Relaxed structures: Im-3m Ta(110) on R-3c AlF3(10-14)

9 cells of Ta(110) on 2 of AlF3(10-14), with [1-1-1] along [3-2-1-1]; the film is strained by −0.9% and −2.9% in the plane and +2.1% along its normal. The learned potential PET-MAD placed the film on the substrate, for up to three pairs of terminations. DFT then relaxed up to 6 Å on each side of the interface, with the rest of the substrate held and the rest of the film rigid, and the same atoms of each slab alone.

The interface (Al32F96Ta45), relaxed in r2SCAN+rVV10:
173
Lattice="4.7951 6.9255 0 -4.7951 6.9255 0 0 0 44.8" pbc="T T F"
F -1.677 4.708 6.873
F 3.118 4.708 6.873
F -3.155 8.185 6.894
F 1.64 8.185 6.894
Al -2.356 4.495 8.358
Al 2.439 4.495 8.358
Al -2.444 7.963 8.363
Al 2.352 7.963 8.363
F -1.898 2.756 8.462
F -2.888 6.22 8.46
F 1.907 6.22 8.46
F -1.898 9.682 8.462
F 0.923 4.078 9.221
F -0.922 7.545 9.221
F 3.873 7.545 9.221
F 0.923 11.003 9.221
F -1.4 4.795 9.821
F -3.392 8.257 9.831
F 1.403 8.257 9.831
F -1.4 11.721 9.821
Al -0.023 0.869 10.788
F -0.504 2.608 10.809
Al 0.021 4.331 10.787
F 0.5 6.071 10.809
Al -0.022 7.795 10.788
F -0.504 9.534 10.809
Al 0.021 11.257 10.787
F 0.5 12.996 10.809
F 1.47 3.912 11.755
F -1.473 7.375 11.754
F 3.322 7.375 11.754
F 1.47 10.837 11.755
F -0.934 4.591 12.303
F -3.863 8.054 12.305
F 0.932 8.054 12.305
F -0.934 11.517 12.303
Al -2.398 4.176 13.282
Al 2.398 4.176 13.282
F -2.882 5.907 13.282
F 1.913 5.907 13.282
Al -2.398 7.639 13.282
Al 2.398 7.639 13.282
F -1.913 9.37 13.282
F 2.882 9.37 13.282
F 0.957 3.769 14.277
F -0.957 7.232 14.277
F 3.839 7.232 14.277
F 0.956 10.695 14.277
F -1.441 4.44 14.782
F -3.354 7.903 14.782
F 1.441 7.903 14.782
F -1.441 11.366 14.782
Al 0 0.571 15.777
F -0.484 2.302 15.777
Al 0 4.033 15.777
F 0.484 5.765 15.777
Al 0 7.496 15.777
F -0.484 9.227 15.777
Al 0 10.959 15.777
F 0.484 12.69 15.777
F 1.441 3.627 16.772
F -1.441 7.089 16.772
F 3.354 7.089 16.772
F 1.441 10.552 16.772
F -0.956 4.298 17.276
F -3.839 7.76 17.276
F 0.957 7.76 17.276
F -0.957 11.223 17.276
Al -2.398 3.891 18.271
Al 2.398 3.891 18.271
F -2.882 5.622 18.271
F 1.913 5.622 18.271
Al -2.398 7.354 18.271
Al 2.398 7.354 18.271
F -1.913 9.085 18.271
F 2.882 9.085 18.271
F 0.957 3.484 19.266
F -0.956 6.947 19.266
F 3.839 6.947 19.266
F 0.957 10.409 19.266
F -1.441 4.155 19.77
F -3.354 7.618 19.77
F 1.441 7.618 19.77
F -1.441 11.08 19.77
Al 0 0.285 20.765
F -0.484 2.017 20.765
Al 0 3.748 20.765
F 0.484 5.479 20.765
Al 0 7.211 20.765
F -0.484 8.942 20.765
Al 0 10.674 20.765
F 0.484 12.405 20.765
F 3.342 6.806 21.748
F 1.452 10.272 21.749
F 1.448 3.336 21.751
F -1.436 6.794 21.764
F -0.954 4.01 22.272
F -3.839 7.479 22.274
F 0.94 7.492 22.278
F -0.96 10.938 22.272
Al -2.397 3.6 23.264
Al 2.381 3.608 23.26
F -2.872 5.336 23.251
F 1.88 5.335 23.253
Al -2.381 7.067 23.269
Al 2.385 7.061 23.251
F -1.908 8.805 23.281
F 2.875 8.788 23.26
F 0.92 3.224 24.237
F 3.837 6.606 24.196
F 0.928 10.081 24.201
F -0.928 6.633 24.268
F -1.459 3.866 24.792
F 1.467 7.298 24.806
F -3.347 7.372 24.768
F -1.469 10.835 24.777
F -0.585 1.682 25.568
F -0.549 8.659 25.639
F 0.545 12.113 25.605
Al -0.004 10.385 25.712
Al -0.014 13.827 25.704
Al -0.016 3.374 25.79
Al 0.01 6.93 25.802
F 0.456 5.148 25.851
F 1.652 2.891 26.564
F 1.549 9.949 26.625
F 3.254 6.381 26.657
F -1.648 6.624 26.67
Ta 1.073 1.864 28.422
Ta 2.801 4.113 28.414
Ta -0.919 8.048 28.421
Ta -1.481 2.678 28.49
Ta 0.065 4.941 28.474
Ta -2.616 5.764 28.473
Ta 1.643 7.226 28.505
Ta 4.384 6.478 28.572
Ta 0.6 10.364 28.552
Ta 0.62 3.416 30.787
Ta -2.051 4.195 30.805
Ta 2.207 5.705 30.773
Ta -0.457 6.501 30.78
Ta -3.11 7.264 30.798
Ta 3.819 8.055 30.827
Ta 1.133 8.788 30.818
Ta -1.527 9.569 30.779
Ta 0.079 11.888 30.87
Ta 1.141 1.882 33.162
Ta -1.523 2.652 33.162
Ta 2.74 4.191 33.162
Ta 0.076 4.96 33.162
Ta -2.588 5.73 33.162
Ta 4.338 6.499 33.162
Ta 1.674 7.269 33.162
Ta -0.99 8.038 33.162
Ta 0.609 10.347 33.162
Ta 0.611 3.422 35.563
Ta -2.053 4.191 35.563
Ta 2.21 5.73 35.563
Ta -0.454 6.5 35.563
Ta -3.118 7.269 35.563
Ta 3.808 8.039 35.563
Ta 1.144 8.808 35.563
Ta -1.52 9.578 35.563
Ta 0.079 11.886 35.563
Ta 1.149 1.884 37.82
Ta -1.515 2.653 37.82
Ta 2.747 4.192 37.82
Ta 0.083 4.962 37.82
Ta -2.581 5.731 37.82
Ta 4.345 6.501 37.82
Ta 1.681 7.27 37.82
Ta -0.983 8.04 37.82
Ta 0.616 10.348 37.82

The strained slab of Im-3m Ta(110) alone (Ta45), relaxed in r2SCAN+rVV10:
45
Lattice="4.7951 6.9255 0 -4.7951 6.9255 0 0 0 22.4" pbc="T T F"
Ta -1.023 2.917 6.562
Ta 0.575 5.225 6.562
Ta -2.089 5.995 6.562
Ta 2.174 7.534 6.562
Ta -0.49 8.303 6.562
Ta -3.154 9.073 6.562
Ta 1.108 10.612 6.562
Ta -1.556 11.381 6.562
Ta 0.042 13.69 6.562
Ta -0.49 1.378 8.865
Ta 1.108 3.686 8.865
Ta -1.556 4.456 8.865
Ta 2.706 5.995 8.865
Ta 0.042 6.764 8.865
Ta -2.622 7.534 8.865
Ta 1.641 9.073 8.865
Ta -1.023 9.842 8.865
Ta 0.575 12.151 8.865
Ta -1.023 2.917 11.202
Ta 0.576 5.225 11.202
Ta -2.088 5.995 11.202
Ta 2.174 7.534 11.202
Ta -0.49 8.303 11.202
Ta -3.154 9.073 11.202
Ta 1.109 10.612 11.202
Ta -1.555 11.381 11.202
Ta 0.043 13.69 11.202
Ta -0.487 1.378 13.603
Ta 1.111 3.687 13.603
Ta -1.553 4.456 13.603
Ta 2.71 5.995 13.603
Ta 0.046 6.765 13.603
Ta -2.618 7.534 13.603
Ta 1.644 9.073 13.603
Ta -1.02 9.843 13.603
Ta 0.579 12.151 13.603
Ta -1.016 2.918 15.86
Ta 0.583 5.226 15.86
Ta -2.081 5.996 15.86
Ta 2.181 7.535 15.86
Ta -0.483 8.305 15.86
Ta -3.147 9.074 15.86
Ta 1.116 10.613 15.86
Ta -1.548 11.383 15.86
Ta 0.05 13.691 15.86

The interface (Al32F96Ta45), relaxed in r2SCAN+rVV10:
173
Lattice="4.7951 6.9255 0 -4.7951 6.9255 0 0 0 44.8" pbc="T T F"
F -2.724 8.033 6.711
F 2.071 8.033 6.711
F -1.593 4.782 6.948
F 3.202 4.782 6.948
Al -2.415 7.926 8.322
Al 2.38 7.926 8.322
Al -2.384 4.502 8.378
Al 2.411 4.502 8.378
F -1.961 9.68 8.442
F 2.834 9.68 8.442
F -2.975 6.205 8.462
F 1.82 6.205 8.462
F 0.88 4.073 9.216
F -0.92 7.532 9.217
F 3.875 7.532 9.217
F 0.88 10.998 9.216
F -1.435 4.785 9.848
F -3.415 8.252 9.769
F 1.381 8.252 9.769
F -1.435 11.711 9.848
Al -0.018 0.862 10.781
F -0.512 2.594 10.8
Al 0.012 4.321 10.792
F 0.49 6.06 10.813
Al -0.018 7.787 10.781
F -0.512 9.52 10.8
Al 0.012 11.247 10.792
F 0.49 12.986 10.813
F -1.481 7.38 11.749
F 3.314 7.38 11.749
F 1.481 3.909 11.75
F 1.481 10.834 11.75
F -0.943 4.587 12.305
F -3.838 8.061 12.279
F 0.957 8.061 12.279
F -0.943 11.512 12.305
Al -2.398 4.176 13.285
Al 2.398 4.176 13.285
F -2.882 5.907 13.285
F 1.913 5.907 13.285
Al -2.398 7.639 13.285
Al 2.398 7.639 13.285
F -1.913 9.37 13.285
F 2.882 9.37 13.285
F 0.957 3.769 14.28
F -0.957 7.232 14.28
F 3.839 7.232 14.28
F 0.956 10.695 14.28
F -1.441 4.44 14.784
F -3.354 7.903 14.784
F 1.441 7.903 14.784
F -1.441 11.366 14.784
Al 0 0.571 15.779
F -0.484 2.302 15.779
Al 0 4.033 15.779
F 0.484 5.765 15.779
Al 0 7.496 15.779
F -0.484 9.227 15.779
Al 0 10.959 15.779
F 0.484 12.69 15.779
F 1.441 3.627 16.774
F -1.441 7.089 16.774
F 3.354 7.089 16.774
F 1.441 10.552 16.774
F -0.956 4.298 17.279
F -3.839 7.76 17.279
F 0.957 7.76 17.279
F -0.957 11.223 17.279
Al -2.398 3.891 18.274
Al 2.398 3.891 18.274
F -2.882 5.622 18.274
F 1.913 5.622 18.274
Al -2.398 7.354 18.274
Al 2.398 7.354 18.274
F -1.913 9.085 18.274
F 2.882 9.085 18.274
F 0.957 3.484 19.269
F -0.956 6.947 19.269
F 3.839 6.947 19.269
F 0.957 10.409 19.269
F -1.441 4.155 19.773
F -3.354 7.618 19.773
F 1.441 7.618 19.773
F -1.441 11.08 19.773
Al 0 0.285 20.768
F -0.484 2.017 20.768
Al 0 3.748 20.768
F 0.484 5.479 20.768
Al 0 7.211 20.768
F -0.484 8.942 20.768
Al 0 10.674 20.768
F 0.484 12.405 20.768
F 1.449 3.339 21.764
F 1.435 10.298 21.813
F 3.459 6.831 21.906
F -1.302 6.82 21.96
F 1.079 7.564 22.107
F -3.737 7.5 22.189
F -0.956 4.014 22.28
F -0.963 10.94 22.277
F 1.901 5.368 23.211
Al -2.381 3.648 23.329
Al 2.389 3.641 23.279
F -2.87 5.381 23.307
Al 2.315 7.12 23.273
Al -2.426 7.119 23.353
F -1.894 8.837 23.372
F 2.88 8.834 23.362
F 0.909 3.315 24.229
F 0.954 10.175 24.322
F 0.982 7.398 24.418
F 3.457 6.71 24.593
F -3.667 7.494 24.591
F -1.382 3.982 24.831
F -1.322 6.724 24.758
F -1.447 10.866 24.805
F 0.489 12.282 25.595
F -0.582 1.842 25.822
Al 0.091 3.552 25.84
F 0.663 5.302 25.816
Al 4.71 7.037 25.801
Al 0.01 10.562 25.82
Al 0.052 7.034 25.905
F -0.489 8.804 26.024
F 1.656 2.859 26.492
F 1.645 7.629 26.603
F 1.569 10.289 26.724
F -3.521 7.281 27.069
Ta 1.508 2.399 28.563
Ta 3.175 4.663 28.642
Ta 0.407 5.373 28.63
Ta 2.116 7.622 28.61
Ta -0.614 8.521 28.648
Ta -1.13 3.095 28.728
Ta -2.126 6.208 28.654
Ta 0.949 10.843 28.685
Ta 4.704 6.908 28.814
Ta -0.606 1.567 31.042
Ta 1.007 3.875 30.997
Ta -1.654 4.651 31.01
Ta 2.588 6.158 31.019
Ta -0.057 6.955 30.976
Ta -2.725 7.721 30.972
Ta 1.523 9.256 30.975
Ta -1.154 10.014 30.992
Ta 0.454 12.334 31.075
Ta 1.535 2.333 33.359
Ta -1.129 3.103 33.359
Ta 3.134 4.642 33.359
Ta 0.47 5.411 33.359
Ta -2.194 6.181 33.359
Ta 4.732 6.95 33.359
Ta 2.068 7.72 33.359
Ta -0.596 8.489 33.359
Ta 1.002 10.798 33.359
Ta -0.593 1.564 35.76
Ta 1.005 3.873 35.76
Ta -1.659 4.642 35.76
Ta 2.604 6.181 35.76
Ta -0.06 6.951 35.76
Ta -2.724 7.72 35.76
Ta 1.538 9.259 35.76
Ta -1.126 10.029 35.76
Ta 0.472 12.337 35.76
Ta 1.542 2.335 38.018
Ta -1.122 3.104 38.018
Ta 3.141 4.643 38.018
Ta 0.477 5.413 38.018
Ta -2.187 6.182 38.018
Ta 4.739 6.952 38.018
Ta 2.075 7.721 38.018
Ta -0.589 8.491 38.018
Ta 1.01 10.799 38.018

The interface (Al32F96Ta45), relaxed in r2SCAN+rVV10:
173
Lattice="4.7951 6.9255 0 -4.7951 6.9255 0 0 0 46.08" pbc="T T F"
F -1.962 4.646 7.095
F 2.833 4.646 7.095
F -3.002 8.152 7.159
F 1.793 8.152 7.159
Al -2.4 4.486 8.667
Al 2.395 4.486 8.667
Al -2.413 7.962 8.681
Al 2.382 7.962 8.681
F -1.889 2.761 8.8
F -2.881 6.227 8.802
F 1.914 6.227 8.802
F -1.889 9.687 8.8
F 0.894 4.066 9.53
F -0.893 7.539 9.531
F 3.902 7.539 9.531
F 0.894 10.992 9.53
F -1.407 4.793 10.114
F -3.385 8.267 10.139
F 1.41 8.267 10.139
F -1.407 11.719 10.114
Al -0.012 0.867 11.101
F -0.501 2.601 11.131
Al 0.008 4.33 11.094
F 0.505 6.068 11.117
Al -0.012 7.792 11.101
F -0.501 9.527 11.131
Al 0.008 11.256 11.094
F 0.505 12.993 11.117
F 1.461 3.917 12.072
F -1.468 7.357 12.064
F 3.328 7.357 12.064
F 1.461 10.842 12.072
F -0.951 4.591 12.602
F -3.858 8.052 12.614
F 0.937 8.052 12.614
F -0.951 11.517 12.602
Al -2.398 4.176 13.592
Al 2.398 4.176 13.592
F -2.882 5.907 13.592
F 1.913 5.907 13.592
Al -2.398 7.639 13.592
Al 2.398 7.639 13.592
F -1.913 9.37 13.592
F 2.882 9.37 13.592
F 0.957 3.769 14.587
F -0.957 7.232 14.587
F 3.839 7.232 14.587
F 0.956 10.695 14.587
F -1.441 4.44 15.091
F -3.354 7.903 15.091
F 1.441 7.903 15.091
F -1.441 11.366 15.091
Al 0 0.571 16.086
F -0.484 2.302 16.086
Al 0 4.033 16.086
F 0.484 5.765 16.086
Al 0 7.496 16.086
F -0.484 9.227 16.086
Al 0 10.959 16.086
F 0.484 12.69 16.086
F 1.441 3.627 17.081
F -1.441 7.089 17.081
F 3.354 7.089 17.081
F 1.441 10.552 17.081
F -0.956 4.298 17.585
F -3.839 7.76 17.585
F 0.957 7.76 17.585
F -0.957 11.223 17.585
Al -2.398 3.891 18.58
Al 2.398 3.891 18.58
F -2.882 5.622 18.58
F 1.913 5.622 18.58
Al -2.398 7.354 18.58
Al 2.398 7.354 18.58
F -1.913 9.085 18.58
F 2.882 9.085 18.58
F 0.957 3.484 19.576
F -0.956 6.947 19.576
F 3.839 6.947 19.576
F 0.957 10.409 19.576
F -1.441 4.155 20.08
F -3.354 7.618 20.08
F 1.441 7.618 20.08
F -1.441 11.08 20.08
Al 0 0.285 21.075
F -0.484 2.017 21.075
Al 0 3.748 21.075
F 0.484 5.479 21.075
Al 0 7.211 21.075
F -0.484 8.942 21.075
Al 0 10.674 21.075
F 0.484 12.405 21.075
F 1.458 10.244 22.001
F 1.468 3.376 22.09
F 3.373 6.749 22.06
F -1.448 6.833 22.079
F -0.997 4.029 22.542
F -3.87 7.504 22.594
F 0.976 7.453 22.568
F -0.936 10.917 22.629
F -2.944 5.351 23.494
Al 2.451 7.098 23.533
F 2.977 8.795 23.489
Al 2.431 3.603 23.635
Al -2.441 7.041 23.556
F -1.957 8.774 23.649
Al 2.311 10.507 23.562
F 1.986 5.353 23.662
F 0.892 3.185 24.494
F 0.984 10.071 24.524
F -0.995 6.623 24.563
F 3.845 6.679 24.643
F -1.464 3.987 24.99
F 1.475 7.49 24.992
F -3.397 7.187 25.139
F -1.572 10.692 25.336
F 0.521 5.28 25.904
Al 0.101 7 25.896
F -0.678 1.871 26.044
Al -0.058 3.579 25.953
Al -0.075 0.244 26.122
F -0.982 8.362 26.248
F 1.444 3.082 26.873
Al -1.509 9.952 27.036
F 3.708 6.155 27.103
F -0.935 4.015 27.404
F 0.912 7.143 27.413
F -3.877 7.53 27.533
Ta 3.43 5.855 29.358
Ta -0.824 4.349 29.477
Ta 0.724 6.657 29.494
Ta 0.18 1.252 29.623
Ta 1.838 3.59 29.628
Ta -1.879 7.442 29.616
Ta -0.34 9.796 29.615
Ta -3.472 5.1 29.692
Ta 2.372 8.943 29.712
Ta -0.298 2.811 31.938
Ta 1.291 5.107 31.921
Ta -1.342 5.91 31.918
Ta -4.046 6.645 31.907
Ta 2.892 7.397 31.909
Ta 0.255 8.2 31.931
Ta -2.437 8.951 31.926
Ta 1.85 10.507 31.949
Ta -0.851 11.283 31.895
Ta 0.247 1.268 34.278
Ta 1.845 3.577 34.278
Ta -0.819 4.346 34.278
Ta -3.483 5.116 34.278
Ta 3.444 5.885 34.278
Ta 0.78 6.655 34.278
Ta -1.884 7.424 34.278
Ta 2.378 8.963 34.278
Ta -0.286 9.733 34.278
Ta -0.283 2.808 36.679
Ta 1.315 5.116 36.679
Ta -1.349 5.886 36.679
Ta -4.013 6.655 36.679
Ta 2.914 7.425 36.679
Ta 0.25 8.194 36.679
Ta -2.414 8.963 36.679
Ta 1.848 10.502 36.679
Ta -0.816 11.272 36.679
Ta 0.254 1.269 38.937
Ta 1.852 3.578 38.937
Ta -0.812 4.347 38.937
Ta -3.475 5.117 38.937
Ta 3.451 5.886 38.937
Ta 0.787 6.656 38.937
Ta -1.877 7.425 38.937
Ta 2.385 8.964 38.937
Ta -0.279 9.734 38.937
